Relaxed structures from a DFT study of the aqueous equilibrium [Sc(H2O)7]³⁺ + C3H2O4²⁻ ⇌ [Sc(C3H2O4)(H2O)4]⁺ + 3 H2O; ligand, in any protonation state: malonate

They can include metastable forms and fragments. Learned potentials proposed many of the starting structures.

A dissolved species (3 C, 12 H, 9 O and 1 Sc atoms, charge +1, singlet), relaxed in B3LYP-D4 in a continuum of water:
25
pbc="F F F"
Sc 0.048 -0.184 -0.449
O -1.388 0.884 0.602
C -1.477 1.34 1.806
O -2.452 1.99 2.207
C -0.333 1.02 2.759
C 1.062 1.177 2.167
O 1.258 0.702 0.983
O 1.958 1.719 2.828
H -0.44 -0.047 3.026
H -0.425 1.611 3.677
O -1.073 0.901 -2.018
O 1.78 0.593 -1.602
O 1.24 -1.887 0.319
O 0.171 -1.597 -2.234
O -1.542 -1.678 -0.073
H 1.33 -2.709 -0.188
H -1.566 1.691 -1.742
H 1.714 0.803 -2.547
H -2.447 -1.36 0.074
H -0.522 -1.528 -2.91
H -1.608 -2.496 -0.59
H 1.009 -1.659 -2.72
H 2.282 1.313 -1.187
H 2.112 -1.694 0.699
H -0.691 1.095 -2.889

A dissolved species (3 C, 10 H, 8 O and 1 Sc atoms, charge +1, singlet), relaxed in B3LYP-D4 in a continuum of water:
22
pbc="F F F"
Sc 0.488 0.235 -0.385
O -1.063 -1.048 -0.468
C -2.104 -1.26 0.281
O -3.079 -1.908 -0.104
C -2.06 -0.707 1.701
C -1.549 0.722 1.865
O -0.505 1.062 1.173
O -2.103 1.487 2.657
H -3.046 -0.804 2.168
H -1.355 -1.35 2.259
O 2.055 1.718 -0.107
O 1.639 -1.132 0.843
O -0.373 1.525 -1.895
O 1.605 -0.651 -2.05
H -1.101 1.217 -2.46
H 2.033 -1.521 -1.994
H 2.61 -1.129 0.857
H 2.139 2.293 0.671
H 2.92 1.702 -0.548
H 1.33 -0.531 -2.974
H 0.161 2.136 -2.429
H 1.36 -2.058 0.94

A dissolved species (3 C, 14 H, 10 O and 1 Sc atoms, charge +1, singlet), relaxed in B3LYP-D4 in a continuum of water:
28
pbc="F F F"
Sc 0.118 1.218 -0.304
O 0.549 -4.65 1.027
C 0.306 -3.389 0.681
O 0.696 -2.922 -0.377
C -0.509 -2.666 1.728
C -0.279 -1.162 1.761
O -0.603 -0.518 0.71
O 0.191 -0.637 2.793
H -1.568 -2.846 1.466
H -0.325 -3.115 2.71
O 0.31 -0.539 -1.717
O 0.33 2.117 -2.423
O 0.065 1.83 1.853
O -0.241 3.443 -0.21
O 2.061 1.238 -0.141
O -2.055 1.27 -0.904
H 1.039 -5.102 0.312
H 1.012 -0.508 -2.385
H 0.43 -1.381 -1.218
H 1.246 2.231 -2.723
H -0.117 1.635 -3.137
H 0.191 1.004 2.401
H 0.716 2.482 2.156
H -0.495 3.865 -1.047
H -0.823 3.811 0.474
H 2.656 0.935 -0.84
H -2.387 1.919 -1.545
H -2.513 0.437 -1.1

A dissolved species (3 C, 14 H, 10 O and 1 Sc atoms, charge +1, singlet), relaxed in B3LYP-D4 in a continuum of water:
28
pbc="F F F"
Sc 0.133 1.13 0.563
O -1.491 -3.448 -3.141
C -1.173 -2.429 -2.349
O -0.255 -1.667 -2.611
C -2.082 -2.341 -1.146
C -1.465 -1.588 0.024
O -1.261 -0.342 -0.149
O -1.197 -2.208 1.076
H -2.389 -3.351 -0.849
H -2.982 -1.797 -1.481
O 0.95 2.318 2.381
O -0.326 -0.093 2.366
O 2.067 -0.015 0.795
O 1.51 2.814 -0.185
O -1.312 2.432 0.569
O 0.587 0.733 -1.59
H -0.91 -3.452 -3.926
H 1.724 1.934 2.824
H 0.296 2.46 3.085
H 0.342 -0.2 3.06
H -0.615 -1.005 2.073
H 2.414 -0.204 1.681
H 2.835 0.215 0.249
H 2.305 2.62 -0.706
H 1.813 3.359 0.56
H -1.214 3.374 0.762
H 0.255 -0.136 -1.922
H 1.445 0.887 -2.012

A dissolved species (3 C, 10 H, 8 O and 1 Sc atoms, charge +1, singlet), relaxed in B3LYP-D4 in a continuum of water:
22
pbc="F F F"
Sc 0.546 0.323 0.186
O 0.064 -1 -1.257
C -1.042 -1.546 -1.662
O -1.123 -2.184 -2.714
C -2.261 -1.412 -0.755
C -2.487 -0.054 -0.098
O -3.624 0.419 -0.033
O -1.451 0.539 0.412
H -2.107 -2.129 0.072
H -3.162 -1.716 -1.299
O 0.898 -1.357 1.501
O 2.709 0.371 -0.13
O 0.767 1.508 2.015
O 0.617 2.053 -1.114
H 1.365 -1.28 2.348
H 1.071 -2.249 1.158
H 3.139 0.837 -0.865
H 3.284 -0.376 0.107
H 0.035 2.039 2.369
H 1.588 1.98 2.232
H -0.188 2.561 -1.31
H 1.363 2.673 -1.165

A dissolved species (3 C, 14 H, 10 O and 1 Sc atoms, charge +1, singlet), relaxed in B3LYP-D4 in a continuum of water:
28
pbc="F F F"
Sc 0.519 0.527 -0.717
O -0.033 0.335 1.259
C -1.144 -0.014 1.814
O -2.237 0.51 1.52
C -1.07 -1.147 2.81
C -0.978 -2.539 2.143
O -1.419 -3.508 2.791
O -0.432 -2.633 0.991
H -1.939 -1.131 3.479
H -0.155 -1.037 3.415
O 1.223 2.491 -0.052
O 1.631 -1.257 -0.022
O -1.458 1.575 -0.79
O 2.54 0.634 -1.628
O -0.836 -1.136 -1.19
O 0.203 1.059 -2.831
H 0.996 -1.837 0.484
H -0.88 -1.777 -0.429
H 2.786 1.404 -2.168
H 1.777 3.05 -0.622
H -1.436 2.543 -0.843
H 0.715 0.64 -3.542
H 0.621 3.087 0.423
H 2.067 -1.825 -0.677
H 3.314 0.43 -1.078
H -1.918 1.343 0.066
H -0.708 1.146 -3.157
H -1.748 -0.933 -1.448

A dissolved species (3 C, 16 H, 11 O and 1 Sc atoms, charge +1, singlet), relaxed in B3LYP-D4 in a continuum of water:
31
pbc="F F F"
Sc 0.137 -0.375 -0.791
O 0.535 2.055 4.408
C 0.209 1.685 3.261
O 0.892 1.923 2.21
C -1.107 0.885 3.143
C -1.481 0.527 1.724
O -0.708 -0.313 1.135
O -2.461 1.063 1.162
H -0.964 -0.042 3.72
H -1.908 1.463 3.625
O 0.156 1.833 -0.325
O -1.06 -2.299 -0.543
O -1.88 0.405 -1.348
O -0.341 -1.114 -2.908
O 1.663 0.588 -2.165
O 1.548 -2.102 -1.048
O 1.955 -0.051 0.579
H 0.728 2.402 -0.862
H 0.394 2.004 0.632
H -1.792 -2.201 0.087
H -1.448 -2.655 -1.358
H -2.278 0.708 -0.48
H -2.496 -0.25 -1.71
H 0.364 -1.56 -3.403
H -0.731 -0.473 -3.525
H 2.449 0.937 -1.713
H 1.998 0.08 -2.921
H 1.234 -2.912 -1.481
H 2.425 -1.917 -1.421
H 2.265 -0.861 1.014
H 1.702 0.567 1.306

A dissolved species (3 C, 14 H, 10 O and 1 Sc atoms, charge +1, singlet), relaxed in B3LYP-D4 in a continuum of water:
28
pbc="F F F"
Sc -0.086 0.407 0.236
O 1.027 -0.012 -1.48
C 1.531 -1.059 -2.034
O 2.206 -1.007 -3.073
C 1.249 -2.413 -1.397
C 1.24 -2.456 0.126
O 0.679 -1.483 0.751
O 1.736 -3.433 0.709
H 1.942 -3.164 -1.791
H 0.231 -2.698 -1.72
O 1.198 2.267 -0.231
O -1.081 2.241 1.284
O -1.365 -0.341 2.011
O 1.295 0.791 1.973
O -1.637 -0.978 -0.73
O -1.394 1.547 -1.265
H -1.385 -1.31 2.065
H -1.99 2.459 1.024
H 0.782 3.118 -0.02
H -1.399 1.174 -2.162
H -2.554 -0.662 -0.745
H 1.169 0.226 2.752
H -1.183 2.487 -1.378
H -2.292 -0.056 2.041
H 1.437 2.303 -1.17
H 1.407 1.696 2.307
H -1.674 -1.865 -0.338
H -1.087 2.221 2.254

A dissolved species with 12 outer waters (3 C, 36 H, 21 O and 1 Sc atoms, charge +1, singlet), relaxed in B3LYP-D4 in a continuum of water:
61
pbc="F F F"
Sc -0.029 0.153 0.957
O -1.278 1.389 2.207
C -1.056 2.461 2.878
O -1.869 3.404 2.925
C 0.247 2.56 3.658
C 1.476 2.083 2.9
O 1.365 1.005 2.218
O 2.546 2.715 2.977
H 0.144 1.891 4.532
H 0.393 3.581 4.025
O -0.591 1.803 -0.301
O 1.83 0.398 -0.433
O 1.066 -1.585 1.626
O -0.481 -1.084 -0.902
O -1.696 -1.153 1.645
H 0.967 -2.471 1.187
H -1.296 2.487 -0.134
H 1.637 0.887 -1.261
H -2.566 -0.708 1.53
H -0.915 -0.62 -1.677
H -1.784 -2.026 1.197
H 0.314 -1.526 -1.265
H 2.608 0.833 0
H 2.049 -1.454 1.754
H -0.214 1.931 -1.201
O -2.475 -1.617 -4.892
H -1.736 -2.117 -5.275
H -3.069 -2.298 -4.539
O -3.861 1.069 -1.647
H -4.074 2 -1.809
H -3.798 0.983 -0.666
O 2.132 -2.09 -1.537
H 2.219 -1.181 -1.158
H 2.328 -2.004 -2.482
O 0.653 1.577 -2.69
H -0.141 1.088 -3.015
H 0.815 2.299 -3.315
O -3.677 0.689 1.099
H -2.947 1.2 1.522
H -4.47 0.871 1.625
O -1.641 0.144 -2.941
H -2.453 0.525 -2.519
H -1.951 -0.483 -3.635
O -2.449 3.673 0.226
H -3.322 3.321 -0.006
H -2.417 3.637 1.211
O 3.712 -1.281 1.893
H 4.04 -1.894 1.194
H 3.91 -0.377 1.565
O -1.757 -3.34 -0.027
H -2.564 -3.704 -0.422
H -1.47 -2.597 -0.604
O 3.954 1.386 0.969
H 4.731 1.859 0.636
H 3.575 1.935 1.7
O 0.945 -3.944 0.297
H 1.328 -3.509 -0.489
H -0.02 -3.97 0.123
O 4.333 -3.09 -0.114
H 3.601 -2.809 -0.708
H 5.145 -2.909 -0.61

A dissolved species with 12 outer waters (3 C, 34 H, 20 O and 1 Sc atoms, charge +1, singlet), relaxed in B3LYP-D4 in a continuum of water:
58
pbc="F F F"
Sc 0.303 0.118 0.541
O -1.335 -1.164 0.328
C -2.412 -1.315 1.025
O -3.449 -1.809 0.555
C -2.375 -0.907 2.49
C -1.814 0.478 2.789
O -0.826 0.896 2.086
O -2.304 1.142 3.719
H -3.37 -1.009 2.934
H -1.7 -1.621 2.997
O 1.657 1.697 0.94
O 1.268 -1.157 1.934
O -0.565 1.36 -0.988
O 1.483 -0.792 -1.003
H -1.153 0.889 -1.647
H 1.706 -1.76 -0.998
H 1.491 -0.786 2.836
H 1.735 2.123 1.834
H 2.33 2.072 0.303
H 1.238 -0.584 -1.946
H 0.068 1.877 -1.544
H 1.826 -1.969 1.777
O 0.708 -0.2 -3.508
H -0.281 -0.209 -3.428
H 0.938 -0.777 -4.252
O -1.904 0.095 -2.913
H -2.392 0.713 -3.507
H -2.542 -0.624 -2.666
O -0.8 3.391 4.171
H -1.37 2.591 4.031
H -0.891 3.607 5.111
O -0.89 -3.397 -1.3
H -1.085 -2.573 -0.799
H -1.197 -3.215 -2.201
O 1.749 -0.018 4.286
H 1.799 0.943 4.06
H 2.605 -0.232 4.687
O 1.271 2.357 -2.751
H 1.065 3.052 -3.394
H 1.183 1.499 -3.231
O 1.681 2.604 3.457
H 0.791 2.948 3.744
H 2.336 3.245 3.771
O 3.284 2.641 -0.927
H 4.017 2.037 -1.125
H 2.652 2.542 -1.68
O 1.783 -3.467 -1.077
H 2.221 -3.871 -1.84
H 0.803 -3.567 -1.221
O 2.677 -3.368 1.49
H 2.434 -3.518 0.544
H 3.633 -3.207 1.485
O -3.693 -1.812 -2.166
H -3.488 -2.697 -2.505
H -3.581 -1.881 -1.184
O -3.237 1.851 -4.564
H -2.765 2.009 -5.397
H -3.316 2.731 -4.161

A dissolved species with 12 outer waters (3 C, 38 H, 22 O and 1 Sc atoms, charge +1, singlet), relaxed in B3LYP-D4 in a continuum of water:
64
pbc="F F F"
Sc -0.491 -0.834 -0.514
O 0.36 -0.787 -2.447
C 1.277 -1.45 -3.043
O 2.036 -0.931 -3.889
C 1.422 -2.918 -2.694
C 1.514 -3.202 -1.199
O 0.903 -2.43 -0.389
O 2.169 -4.198 -0.824
H 2.28 -3.362 -3.212
H 0.509 -3.432 -3.045
O 0.183 1.347 -0.902
O -1.875 0.351 0.799
O -1.235 -2.109 1.348
O 1.021 -0.273 1.083
O -1.647 -2.608 -1.386
O -2.193 -0.068 -1.846
H -1.39 -3.066 1.139
H -2.421 1.059 0.4
H 0.455 1.837 -0.086
H -1.885 0.057 -2.757
H -2.593 -2.443 -1.514
H 1.157 -0.94 1.8
H -2.652 0.764 -1.592
H -2.078 -1.751 1.666
H 0.963 1.383 -1.51
H 0.905 0.594 1.51
H -1.574 -3.445 -0.877
H -1.576 0.702 1.674
O -1.29 -4.652 0.481
H -0.418 -4.878 0.906
H -1.927 -5.316 0.785
O 3.472 0.391 -0.208
H 3.183 0.76 -1.071
H 2.645 0.049 0.193
O 0.855 2.603 1.438
H 1.833 2.755 1.454
H 0.416 3.467 1.223
O 0.994 -2.333 2.882
H 0.969 -2.165 3.836
H 0.058 -2.296 2.574
O -2.879 3.575 1.903
H -2.377 2.906 2.414
H -3.138 3.109 1.083
O 3.575 2.712 1.261
H 3.636 1.86 0.756
H 4.068 2.558 2.081
O 1.169 -4.936 1.615
H 1.194 -4.123 2.159
H 1.636 -4.68 0.78
O -1.239 3.574 -1.749
H -0.703 2.757 -1.613
H -1.135 3.817 -2.682
O -1.134 1.66 3.044
H -0.957 1.318 3.932
H -0.284 2.025 2.703
O -0.639 4.778 0.73
H -1.453 4.466 1.191
H -0.797 4.526 -0.204
O 2.384 1.447 -2.553
H 2.682 2.231 -3.039
H 2.284 0.719 -3.214
O -3.3 2.22 -0.674
H -2.717 2.858 -1.157
H -4.212 2.395 -0.95

A dissolved species with 12 outer waters (3 C, 38 H, 22 O and 1 Sc atoms, charge +1, singlet), relaxed in B3LYP-D4 in a continuum of water:
64
pbc="F F F"
Sc 0.432 -0.08 0.192
O 0.511 -0.218 -1.956
C 1.321 0.151 -2.859
O 0.937 0.527 -3.995
C 2.814 0.118 -2.569
C 3.195 0.527 -1.156
O 2.505 0.051 -0.192
O 4.172 1.283 -0.978
H 3.128 -0.935 -2.689
H 3.359 0.717 -3.307
O -1.097 -0.233 1.902
O -0.346 -2.124 -0.372
O 1.277 1.131 2.004
O -1.796 0.384 -0.61
O 0.319 2.03 -0.389
O 1.367 -1.61 1.563
H -1.707 0.538 1.923
H -0.687 -0.279 2.803
H -1 -2.456 0.284
H -0.809 -2.179 -1.246
H 0.69 1.879 2.274
H 2.154 1.543 1.823
H -2.464 -0.345 -0.607
H -1.69 0.627 -1.544
H -0.036 2.299 -1.272
H 0.788 2.81 0.002
H 0.878 -2.391 1.934
H 1.879 -1.23 2.29
O -3.592 -1.693 -0.756
H -3.111 -2.072 -1.533
H -4.497 -1.517 -1.052
O -0.387 3.222 2.652
H -1.231 2.911 2.25
H -0.579 3.383 3.588
O 0.106 -3.876 2.373
H -0.822 -3.659 2.155
H 0.441 -4.325 1.566
O -2.348 -2.661 1.529
H -2.05 -1.765 1.805
H -2.982 -2.479 0.803
O -0.624 2.704 -2.868
H -0.233 2.007 -3.432
H -1.582 2.589 -2.954
O 1.061 -4.56 -0.203
H 0.701 -3.665 -0.388
H 2.024 -4.45 -0.226
O -1.539 -0.526 -4.537
H -2.204 0.17 -4.422
H -0.671 -0.086 -4.348
O 3.622 2.479 1.41
H 3.961 2.039 0.587
H 4.38 2.573 2.007
O 1.5 4.17 0.793
H 2.329 3.719 1.066
H 0.893 4.058 1.553
O -2.558 2.067 1.41
H -2.436 1.673 0.517
H -3.513 2.167 1.541
O -1.808 -2.44 -2.651
H -1.715 -1.755 -3.368
H -1.755 -3.303 -3.087
O 0.279 -0.255 4.254
H 0.91 0.303 3.756
H -0.067 0.318 4.955
